Relaxed structures from a DFT study of an adlayer of atomic F on Si-terminated CoSi2(111)

They can include metastable forms and reference structures, such as a clean host or a free molecule. Learned potentials proposed many of the starting structures, and made any amorphous part.

A slab (Co36F18Si72), relaxed in rev-vdW-DF2 with the first 54 atoms held:
126
Lattice="11.3475 0 0 -5.6737 9.8272 0 0 0 27.5" pbc="T T F"
Si 0 2.184 6
Si 3.783 2.184 6
Si 7.565 2.184 6
Si -1.891 5.46 6
Si 1.891 5.46 6
Si 5.674 5.46 6
Si -3.782 8.735 6
Si 0 8.735 6
Si 3.783 8.735 6
Co 1.891 1.092 6.772
Co 5.674 1.092 6.772
Co 9.456 1.092 6.772
Co 0 4.368 6.772
Co 3.783 4.368 6.772
Co 7.565 4.368 6.772
Co -1.891 7.643 6.772
Co 1.891 7.643 6.772
Co 5.674 7.643 6.772
Si 0 0 7.544
Si 3.783 0 7.544
Si 7.565 0 7.544
Si -1.891 3.276 7.544
Si 1.891 3.276 7.544
Si 5.674 3.276 7.544
Si -3.783 6.552 7.544
Si 0 6.552 7.544
Si 3.783 6.552 7.544
Si 1.891 1.092 9.088
Si 5.674 1.092 9.088
Si 9.456 1.092 9.088
Si 0 4.368 9.088
Si 3.783 4.368 9.088
Si 7.565 4.368 9.088
Si -1.891 7.643 9.088
Si 1.891 7.643 9.088
Si 5.674 7.643 9.088
Co 0 0 9.861
Co 3.783 0 9.861
Co 7.565 0 9.861
Co -1.891 3.276 9.861
Co 1.891 3.276 9.861
Co 5.674 3.276 9.861
Co -3.783 6.552 9.861
Co 0 6.552 9.861
Co 3.783 6.552 9.861
Si 0 2.184 10.633
Si 3.783 2.184 10.633
Si 7.565 2.184 10.633
Si -1.891 5.46 10.633
Si 1.891 5.46 10.633
Si 5.674 5.46 10.633
Si -3.782 8.735 10.633
Si 0 8.735 10.633
Si 3.783 8.735 10.633
Si 3.802 0.004 12.185
Si 5.702 3.233 12.181
Si -1.867 3.256 12.191
Si 1.917 3.294 12.193
Si -3.741 6.501 12.188
Si 3.849 6.527 12.183
Si 0.02 6.563 12.193
Si -5.638 9.809 12.18
Si 1.92 9.818 12.196
Co 0.017 2.17 12.927
Co 5.717 5.387 12.938
Co 1.928 5.511 12.925
Co -3.75 8.695 12.909
Co 3.838 8.703 12.935
Co 3.799 2.194 12.957
Co 7.588 2.18 12.962
Co -1.845 5.427 12.955
Co -0.003 8.748 12.959
Si 1.908 1.068 13.705
Si 9.466 1.071 13.744
Si 1.903 7.698 13.747
Si 5.682 1.109 13.786
Si 0.071 4.354 13.763
Si 3.771 4.372 13.782
Si 7.614 4.358 13.831
Si -1.88 7.611 13.781
Si 5.715 7.567 13.75
Si -0.04 2.18 15.208
Si 5.702 5.372 15.242
Si 1.905 5.613 15.194
Si -3.811 8.665 15.187
Si 3.933 8.668 15.219
Si 3.787 2.156 15.259
Si 7.541 2.211 15.263
Si -1.773 5.368 15.266
Si -0.093 8.794 15.251
Co 1.82 1.016 15.964
Co 3.608 4.463 16.041
Co 5.762 7.522 16.038
Co 9.396 0.992 16.06
Co 5.674 1.125 16.085
Co 0.218 4.359 16.06
Co -1.967 7.547 16.099
Co 1.903 7.924 16.07
Co 7.656 4.468 16.196
Si 2.056 2.98 16.94
Si -0.022 0.592 17.301
Si 9.03 2.914 17.29
Si 3.042 6.517 17.333
Si -0.034 7.32 17.326
Si -2.582 9.454 17.336
Si 2.644 9.491 17.645
F 4.511 0.425 17.694
F -0.821 3.552 17.685
F 0.277 5.712 17.664
Si -2.949 6.172 17.662
F 4.63 6.798 17.676
F 5.854 8.828 17.699
F 5.983 2.336 17.835
F 4.634 4.299 17.84
Si 6.273 3.952 17.887
F 7.076 0.268 18.45
F 7.116 6.779 18.422
F 2.153 3.087 18.535
F -0.016 1.239 18.765
F 8.559 2.588 18.796
F 2.571 6.014 18.77
F -0.076 7.894 18.816
F -3.091 9.232 18.836
F -2.071 5.65 18.895
F 3.526 8.936 18.872
F 6.529 4.274 19.418

A slab (Co36F18Si72), relaxed in rev-vdW-DF2 with the first 54 atoms held:
126
Lattice="11.3475 0 0 -5.6737 9.8272 0 0 0 27.5" pbc="T T F"
Si 0 2.184 6
Si 3.783 2.184 6
Si 7.565 2.184 6
Si -1.891 5.46 6
Si 1.891 5.46 6
Si 5.674 5.46 6
Si -3.782 8.735 6
Si 0 8.735 6
Si 3.783 8.735 6
Co 1.891 1.092 6.772
Co 5.674 1.092 6.772
Co 9.456 1.092 6.772
Co 0 4.368 6.772
Co 3.783 4.368 6.772
Co 7.565 4.368 6.772
Co -1.891 7.643 6.772
Co 1.891 7.643 6.772
Co 5.674 7.643 6.772
Si 0 0 7.544
Si 3.783 0 7.544
Si 7.565 0 7.544
Si -1.891 3.276 7.544
Si 1.891 3.276 7.544
Si 5.674 3.276 7.544
Si -3.783 6.552 7.544
Si 0 6.552 7.544
Si 3.783 6.552 7.544
Si 1.891 1.092 9.088
Si 5.674 1.092 9.088
Si 9.456 1.092 9.088
Si 0 4.368 9.088
Si 3.783 4.368 9.088
Si 7.565 4.368 9.088
Si -1.891 7.643 9.088
Si 1.891 7.643 9.088
Si 5.674 7.643 9.088
Co 0 0 9.861
Co 3.783 0 9.861
Co 7.565 0 9.861
Co -1.891 3.276 9.861
Co 1.891 3.276 9.861
Co 5.674 3.276 9.861
Co -3.783 6.552 9.861
Co 0 6.552 9.861
Co 3.783 6.552 9.861
Si 0 2.184 10.633
Si 3.783 2.184 10.633
Si 7.565 2.184 10.633
Si -1.891 5.46 10.633
Si 1.891 5.46 10.633
Si 5.674 5.46 10.633
Si -3.782 8.735 10.633
Si 0 8.735 10.633
Si 3.783 8.735 10.633
Si 3.773 0.004 12.187
Si 5.686 3.239 12.183
Si -1.858 3.28 12.17
Si 1.955 3.257 12.217
Si -0.002 6.54 12.184
Si 3.825 6.527 12.173
Si -3.768 6.552 12.175
Si 1.89 9.814 12.179
Si 5.679 9.816 12.173
Co 0.017 2.18 12.934
Co 7.604 2.187 12.91
Co 5.715 5.41 12.932
Co -1.893 5.457 12.946
Co 1.914 5.479 12.948
Co -0.033 8.721 12.933
Co 3.795 8.701 12.916
Co -3.807 8.737 12.958
Co 3.869 2.144 13.137
Si 1.865 1.088 13.717
Si 9.485 1.068 13.694
Si 0.019 4.371 13.698
Si -1.934 7.632 13.74
Si 5.69 7.583 13.745
Si 1.862 7.665 13.706
Si 5.783 1.04 13.795
Si 3.794 4.424 13.756
Si 7.598 4.358 13.778
Si 7.677 2.263 15.15
Si 3.855 8.621 15.145
Si 5.779 5.322 15.227
Si -0.136 8.703 15.221
Si -0.056 2.15 15.264
Si -1.94 5.46 15.254
Si 1.804 5.644 15.267
Si -3.893 8.665 15.288
Si 3.695 2.452 15.354
Co 1.852 1.086 15.939
Co 0.024 4.424 15.937
Co 9.286 0.916 16.029
Co 3.684 4.733 16.027
Co 6.412 0.72 16.099
Co 5.569 7.536 16.053
Co -1.992 7.678 16.068
Co 1.871 7.991 16.053
Co 7.6 4.279 16.194
F 4.812 1.834 16.49
Si 11.266 0.046 16.726
Si 1.883 3.369 16.697
Si -0.038 6.672 16.761
Si -3.162 6.176 17.341
Si 9.029 2.851 17.35
Si 3.003 6.609 17.388
Si 2.567 9.511 17.645
F 2.897 0.56 17.701
F -0.89 3.666 17.702
F 6.771 6.928 17.743
F 4.68 4.451 17.809
F 4.458 7.206 17.883
Si -2.188 8.856 18.018
F 6.878 0.469 18.119
Si 6.28 4.004 18.09
F 0.189 0.009 18.309
F 1.926 3.152 18.286
F 0.027 6.494 18.356
F 5.945 2.579 18.708
F -2.453 5.824 18.73
F 2.499 5.986 18.765
F -0.827 9.164 18.777
F 8.654 2.507 18.879
F 3.202 9.172 19.068
F -3.161 8.444 19.211
F 6.562 4.88 19.391

A slab (Co36F19Si72), relaxed in rev-vdW-DF2 with the first 54 atoms held:
127
Lattice="11.3475 0 0 -5.6737 9.8272 0 0 0 27.5" pbc="T T F"
Si 0 2.184 6
Si 3.783 2.184 6
Si 7.565 2.184 6
Si -1.891 5.46 6
Si 1.891 5.46 6
Si 5.674 5.46 6
Si -3.782 8.735 6
Si 0 8.735 6
Si 3.783 8.735 6
Co 1.891 1.092 6.772
Co 5.674 1.092 6.772
Co 9.456 1.092 6.772
Co 0 4.368 6.772
Co 3.783 4.368 6.772
Co 7.565 4.368 6.772
Co -1.891 7.643 6.772
Co 1.891 7.643 6.772
Co 5.674 7.643 6.772
Si 0 0 7.544
Si 3.783 0 7.544
Si 7.565 0 7.544
Si -1.891 3.276 7.544
Si 1.891 3.276 7.544
Si 5.674 3.276 7.544
Si -3.783 6.552 7.544
Si 0 6.552 7.544
Si 3.783 6.552 7.544
Si 1.891 1.092 9.088
Si 5.674 1.092 9.088
Si 9.456 1.092 9.088
Si 0 4.368 9.088
Si 3.783 4.368 9.088
Si 7.565 4.368 9.088
Si -1.891 7.643 9.088
Si 1.891 7.643 9.088
Si 5.674 7.643 9.088
Co 0 0 9.861
Co 3.783 0 9.861
Co 7.565 0 9.861
Co -1.891 3.276 9.861
Co 1.891 3.276 9.861
Co 5.674 3.276 9.861
Co -3.783 6.552 9.861
Co 0 6.552 9.861
Co 3.783 6.552 9.861
Si 0 2.184 10.633
Si 3.783 2.184 10.633
Si 7.565 2.184 10.633
Si -1.891 5.46 10.633
Si 1.891 5.46 10.633
Si 5.674 5.46 10.633
Si -3.782 8.735 10.633
Si 0 8.735 10.633
Si 3.783 8.735 10.633
Si 3.822 0.008 12.179
Si 5.68 3.241 12.184
Si 9.466 3.247 12.191
Si 1.895 3.279 12.195
Si -3.741 6.529 12.182
Si 0.02 6.548 12.197
Si 3.833 6.525 12.182
Si -5.625 9.816 12.179
Si 1.922 9.806 12.195
Co -1.859 5.421 12.935
Co 5.717 5.415 12.924
Co 1.924 5.481 12.946
Co -3.724 8.733 12.908
Co 3.856 8.703 12.92
Co -0.004 2.156 12.955
Co 3.78 2.181 12.967
Co 7.567 2.168 12.96
Co 0.009 8.728 12.967
Si 5.757 7.604 13.734
Si 1.927 7.663 13.723
Si 1.894 1.09 13.779
Si 5.661 1.089 13.78
Si 9.447 1.059 13.758
Si 7.596 4.35 13.797
Si 0.05 4.361 13.756
Si 3.789 4.364 13.764
Si -1.879 7.598 13.768
Si -0.055 2.153 15.246
Si 7.466 2.221 15.247
Si -1.813 5.352 15.225
Si 5.724 5.436 15.213
Si -3.732 8.74 15.198
Si 3.962 8.659 15.19
Si 3.814 2.174 15.265
Si 1.899 5.563 15.254
Si -0.101 8.759 15.268
Co 1.771 1.127 16.046
Co 0.079 4.447 16.035
Co 3.708 4.46 16.012
Co 5.82 7.592 16.005
Co 1.957 7.951 16.028
Co 9.221 0.926 16.084
Co 5.658 1.072 16.081
Co -2.014 7.479 16.106
Co 7.609 4.457 16.172
Si 0.06 6.749 16.804
Si 2.355 3.006 17.241
Si -0.269 0.667 17.283
Si 8.907 2.866 17.264
Si 3.133 6.516 17.258
F -1.041 3.669 17.629
F 4.703 6.871 17.618
Si -3.062 6.102 17.65
F 5.854 8.958 17.662
Si 2.574 9.407 17.728
F 4.819 0.127 17.776
F 4.724 4.407 17.841
F 2.402 0.141 17.876
F 5.939 2.308 17.861
Si 6.303 3.91 17.9
F 1.23 3.954 17.941
Si -2.065 8.843 17.86
F 0.159 6.753 18.413
F 7.086 6.854 18.429
F 3.138 2.509 18.546
F 7.086 0.126 18.673
F -0.085 1.374 18.709
F 2.673 6.033 18.706
F 8.473 2.529 18.78
F -2.185 5.573 18.874
F 3.583 8.889 18.878
F 6.577 4.244 19.425
F -2.016 8.414 19.386

A slab (Co36F19Si72), relaxed in rev-vdW-DF2 with the first 54 atoms held:
127
Lattice="11.3475 0 0 -5.6737 9.8272 0 0 0 27.5" pbc="T T F"
Si 0 2.184 6
Si 3.783 2.184 6
Si 7.565 2.184 6
Si -1.891 5.46 6
Si 1.891 5.46 6
Si 5.674 5.46 6
Si -3.782 8.735 6
Si 0 8.735 6
Si 3.783 8.735 6
Co 1.891 1.092 6.772
Co 5.674 1.092 6.772
Co 9.456 1.092 6.772
Co 0 4.368 6.772
Co 3.783 4.368 6.772
Co 7.565 4.368 6.772
Co -1.891 7.643 6.772
Co 1.891 7.643 6.772
Co 5.674 7.643 6.772
Si 0 0 7.544
Si 3.783 0 7.544
Si 7.565 0 7.544
Si -1.891 3.276 7.544
Si 1.891 3.276 7.544
Si 5.674 3.276 7.544
Si -3.783 6.552 7.544
Si 0 6.552 7.544
Si 3.783 6.552 7.544
Si 1.891 1.092 9.088
Si 5.674 1.092 9.088
Si 9.456 1.092 9.088
Si 0 4.368 9.088
Si 3.783 4.368 9.088
Si 7.565 4.368 9.088
Si -1.891 7.643 9.088
Si 1.891 7.643 9.088
Si 5.674 7.643 9.088
Co 0 0 9.861
Co 3.783 0 9.861
Co 7.565 0 9.861
Co -1.891 3.276 9.861
Co 1.891 3.276 9.861
Co 5.674 3.276 9.861
Co -3.783 6.552 9.861
Co 0 6.552 9.861
Co 3.783 6.552 9.861
Si 0 2.184 10.633
Si 3.783 2.184 10.633
Si 7.565 2.184 10.633
Si -1.891 5.46 10.633
Si 1.891 5.46 10.633
Si 5.674 5.46 10.633
Si -3.782 8.735 10.633
Si 0 8.735 10.633
Si 3.783 8.735 10.633
Si 3.808 0.009 12.188
Si 1.912 3.249 12.179
Si 5.681 3.264 12.181
Si 9.463 3.251 12.188
Si -3.761 6.544 12.181
Si 0.012 6.533 12.185
Si 3.818 6.529 12.191
Si -5.643 9.796 12.177
Si 1.913 9.809 12.19
Co 0.026 2.15 12.915
Co 7.55 2.168 12.95
Co -1.891 5.447 12.935
Co 1.899 5.425 12.932
Co 5.723 5.438 12.945
Co -3.752 8.722 12.939
Co 3.815 8.728 12.948
Co 3.796 2.205 12.996
Co 0.014 8.716 12.957
Si 9.461 1.098 13.719
Si -0.007 4.341 13.732
Si 1.914 7.619 13.699
Si 1.906 1.08 13.754
Si 5.667 1.06 13.771
Si 3.8 4.405 13.786
Si 7.601 4.35 13.799
Si -1.885 7.628 13.779
Si 5.708 7.626 13.772
Si 7.402 2.141 15.241
Si 0.105 2.183 15.18
Si 1.788 5.382 15.226
Si 5.824 5.438 15.232
Si -1.845 5.479 15.217
Si 0.064 8.725 15.243
Si 3.844 8.802 15.235
Si 3.853 2.289 15.271
Si -3.766 8.664 15.252
Co 1.911 1.095 16.025
Co 9.425 1.363 16.024
Co -0.078 4.282 16.025
Co 1.997 7.549 15.996
Co 5.67 1.002 16.1
Co 3.734 4.682 16.078
Co 5.665 7.624 16.054
Co -1.85 7.676 16.108
Co 7.757 4.217 16.183
Si 2.106 9.747 16.801
Si 2.452 3.111 17.138
Si 0.099 7.147 17.22
Si -0.23 0.783 17.299
Si -3.107 6.194 17.309
F -0.164 5.575 17.643
F 5.521 8.998 17.647
Si 8.941 2.817 17.701
F 0.977 3.533 17.716
Si 2.909 6.492 17.7
F 6.752 6.862 17.714
F 4.892 4.681 17.816
F 2.363 0.234 17.855
F 5.755 2.392 17.91
Si 6.368 3.901 17.916
Si -2.065 8.947 17.923
F 4.813 0.231 17.994
F 2.129 9.567 18.401
F 3.161 2.715 18.518
F 4.12 7.137 18.518
F -1.321 3.601 18.564
F 0.195 7.743 18.719
F 0.082 1.313 18.772
F -2.559 5.93 18.787
F 8.105 2.169 18.915
F 2.201 5.646 18.86
F 6.652 4.287 19.429
F -2.296 8.502 19.427

A slab (Co36F19Si72), relaxed in rev-vdW-DF2 with the first 54 atoms held:
127
Lattice="11.3475 0 0 -5.6737 9.8272 0 0 0 27.5" pbc="T T F"
Si 0 2.184 6
Si 3.783 2.184 6
Si 7.565 2.184 6
Si -1.891 5.46 6
Si 1.891 5.46 6
Si 5.674 5.46 6
Si -3.782 8.735 6
Si 0 8.735 6
Si 3.783 8.735 6
Co 1.891 1.092 6.772
Co 5.674 1.092 6.772
Co 9.456 1.092 6.772
Co 0 4.368 6.772
Co 3.783 4.368 6.772
Co 7.565 4.368 6.772
Co -1.891 7.643 6.772
Co 1.891 7.643 6.772
Co 5.674 7.643 6.772
Si 0 0 7.544
Si 3.783 0 7.544
Si 7.565 0 7.544
Si -1.891 3.276 7.544
Si 1.891 3.276 7.544
Si 5.674 3.276 7.544
Si -3.783 6.552 7.544
Si 0 6.552 7.544
Si 3.783 6.552 7.544
Si 1.891 1.092 9.088
Si 5.674 1.092 9.088
Si 9.456 1.092 9.088
Si 0 4.368 9.088
Si 3.783 4.368 9.088
Si 7.565 4.368 9.088
Si -1.891 7.643 9.088
Si 1.891 7.643 9.088
Si 5.674 7.643 9.088
Co 0 0 9.861
Co 3.783 0 9.861
Co 7.565 0 9.861
Co -1.891 3.276 9.861
Co 1.891 3.276 9.861
Co 5.674 3.276 9.861
Co -3.783 6.552 9.861
Co 0 6.552 9.861
Co 3.783 6.552 9.861
Si 0 2.184 10.633
Si 3.783 2.184 10.633
Si 7.565 2.184 10.633
Si -1.891 5.46 10.633
Si 1.891 5.46 10.633
Si 5.674 5.46 10.633
Si -3.782 8.735 10.633
Si 0 8.735 10.633
Si 3.783 8.735 10.633
Si 5.684 3.24 12.187
Si 9.467 3.248 12.19
Si 1.892 3.269 12.195
Si -3.751 6.527 12.179
Si 0.023 6.547 12.195
Si 3.816 6.527 12.183
Si -5.621 9.813 12.181
Si -1.847 9.822 12.179
Si 1.933 9.811 12.196
Co -1.865 5.428 12.932
Co 5.694 5.416 12.917
Co 1.915 5.467 12.942
Co -3.721 8.722 12.916
Co 3.862 8.707 12.929
Co -0.006 2.154 12.959
Co 3.78 2.167 12.953
Co 7.569 2.172 12.97
Co 0.029 8.726 12.963
Si 5.76 7.6 13.741
Si 1.937 7.651 13.732
Si 1.892 1.087 13.78
Si 5.661 1.085 13.779
Si 9.446 1.058 13.764
Si 3.779 4.347 13.767
Si 0.04 4.359 13.756
Si 7.585 4.36 13.767
Si -1.86 7.608 13.763
Si -0.051 2.154 15.25
Si -1.806 5.368 15.21
Si 5.622 5.429 15.198
Si 3.981 8.629 15.211
Si -3.714 8.735 15.204
Si 3.803 2.179 15.255
Si 7.451 2.24 15.254
Si 1.896 5.547 15.255
Si -0.03 8.757 15.269
Co 1.776 1.141 16.047
Co 0.052 4.444 16.039
Co 5.845 7.57 16.023
Co 2.01 7.869 16.038
Co 9.223 0.918 16.085
Co 5.644 1.082 16.077
Co 3.725 4.397 16.085
Co 7.647 4.54 16.069
Co -1.951 7.508 16.101
Si 0.112 6.756 16.819
Si 8.857 2.852 17.243
Si -0.274 0.677 17.295
Si 2.336 3.06 17.258
Si 3.249 6.354 17.273
Si -2.933 6.225 17.649
F -1.091 3.622 17.654
F 4.785 6.824 17.7
F 5.857 8.969 17.662
Si 2.587 9.355 17.716
F 4.872 0.097 17.8
F 6.52 4.576 17.835
F 2.432 0.13 17.863
F 5.561 2.375 17.85
Si 4.986 3.913 17.865
F 1.167 4 17.91
Si -2.028 8.851 17.869
F 0.157 6.733 18.43
F 7.194 6.95 18.407
F 7.13 0.212 18.612
F 2.922 2.442 18.633
F -0.104 1.371 18.729
F 8.203 2.698 18.692
F 2.666 6.08 18.737
F -2.198 5.527 18.875
F 3.572 8.858 18.89
F 4.672 4.239 19.384
F -1.99 8.413 19.395

A slab (Co36F19Si72), relaxed in rev-vdW-DF2 with the first 54 atoms held:
127
Lattice="11.3475 0 0 -5.6737 9.8272 0 0 0 27.5" pbc="T T F"
Si 0 2.184 6
Si 3.783 2.184 6
Si 7.565 2.184 6
Si -1.891 5.46 6
Si 1.891 5.46 6
Si 5.674 5.46 6
Si -3.782 8.735 6
Si 0 8.735 6
Si 3.783 8.735 6
Co 1.891 1.092 6.772
Co 5.674 1.092 6.772
Co 9.456 1.092 6.772
Co 0 4.368 6.772
Co 3.783 4.368 6.772
Co 7.565 4.368 6.772
Co -1.891 7.643 6.772
Co 1.891 7.643 6.772
Co 5.674 7.643 6.772
Si 0 0 7.544
Si 3.783 0 7.544
Si 7.565 0 7.544
Si -1.891 3.276 7.544
Si 1.891 3.276 7.544
Si 5.674 3.276 7.544
Si -3.783 6.552 7.544
Si 0 6.552 7.544
Si 3.783 6.552 7.544
Si 1.891 1.092 9.088
Si 5.674 1.092 9.088
Si 9.456 1.092 9.088
Si 0 4.368 9.088
Si 3.783 4.368 9.088
Si 7.565 4.368 9.088
Si -1.891 7.643 9.088
Si 1.891 7.643 9.088
Si 5.674 7.643 9.088
Co 0 0 9.861
Co 3.783 0 9.861
Co 7.565 0 9.861
Co -1.891 3.276 9.861
Co 1.891 3.276 9.861
Co 5.674 3.276 9.861
Co -3.783 6.552 9.861
Co 0 6.552 9.861
Co 3.783 6.552 9.861
Si 0 2.184 10.633
Si 3.783 2.184 10.633
Si 7.565 2.184 10.633
Si -1.891 5.46 10.633
Si 1.891 5.46 10.633
Si 5.674 5.46 10.633
Si -3.782 8.735 10.633
Si 0 8.735 10.633
Si 3.783 8.735 10.633
Si 3.787 0.015 12.182
Si -1.868 3.27 12.193
Si 1.894 3.26 12.178
Si 5.707 3.264 12.187
Si -3.749 6.535 12.188
Si 0.01 6.542 12.186
Si 3.812 6.526 12.176
Si -5.654 9.816 12.181
Si 1.907 9.821 12.186
Co 0.008 2.174 12.944
Co 1.906 5.43 12.934
Co 5.713 5.442 12.95
Co -3.769 8.721 12.93
Co 3.803 8.72 12.923
Co 3.788 2.206 12.952
Co 7.604 2.173 12.968
Co -1.865 5.445 12.965
Co -0.011 8.748 12.952
Si 1.89 7.635 13.647
Si 1.892 1.093 13.727
Si 5.688 1.119 13.744
Si 9.49 1.072 13.773
Si 0.012 4.333 13.806
Si 3.796 4.391 13.773
Si 7.601 4.365 13.804
Si -1.891 7.622 13.779
Si 5.688 7.625 13.759
Si 3.744 2.187 15.208
Si 1.884 5.384 15.217
Si -3.786 8.618 15.211
Si 3.775 8.664 15.208
Si -0.096 8.893 15.241
Si 7.596 2.137 15.253
Si 0.047 2.173 15.272
Si -1.845 5.427 15.266
Si 5.773 5.479 15.253
Co 1.758 7.638 15.896
Co 1.897 1.046 15.977
Co 5.681 1.185 16.042
Co 5.642 7.659 16.047
Co 9.559 0.982 16.112
Co 0.046 4.341 16.117
Co 7.586 4.324 16.141
Co 3.784 4.458 16.062
Co -1.862 7.664 16.118
Si 1.939 9.727 16.727
Si 2.501 2.936 17.215
Si 8.925 2.873 17.264
Si -3.176 6.206 17.301
Si 2.982 6.453 17.269
Si 0.054 7.262 17.336
F 4.404 7.178 17.71
F 2.079 0.071 17.815
F -1.114 3.686 17.788
F 0.028 5.697 17.791
F 6.83 7.084 17.801
F 5.885 2.335 17.943
F 1.214 3.642 17.89
Si 6.34 3.909 17.928
F 4.799 4.55 17.893
Si -2.212 8.943 17.919
F 4.565 0.302 17.994
Si 10.365 0.571 18.075
F 7.408 0.021 18.321
F 3.243 2.469 18.552
F -2.543 5.83 18.728
F 2.544 5.927 18.714
F 8.449 2.391 18.757
F 0.142 7.901 18.808
F 0.076 1.431 18.891
F 4.274 9.312 19.152
F 6.664 4.267 19.439
F -2.431 8.464 19.416
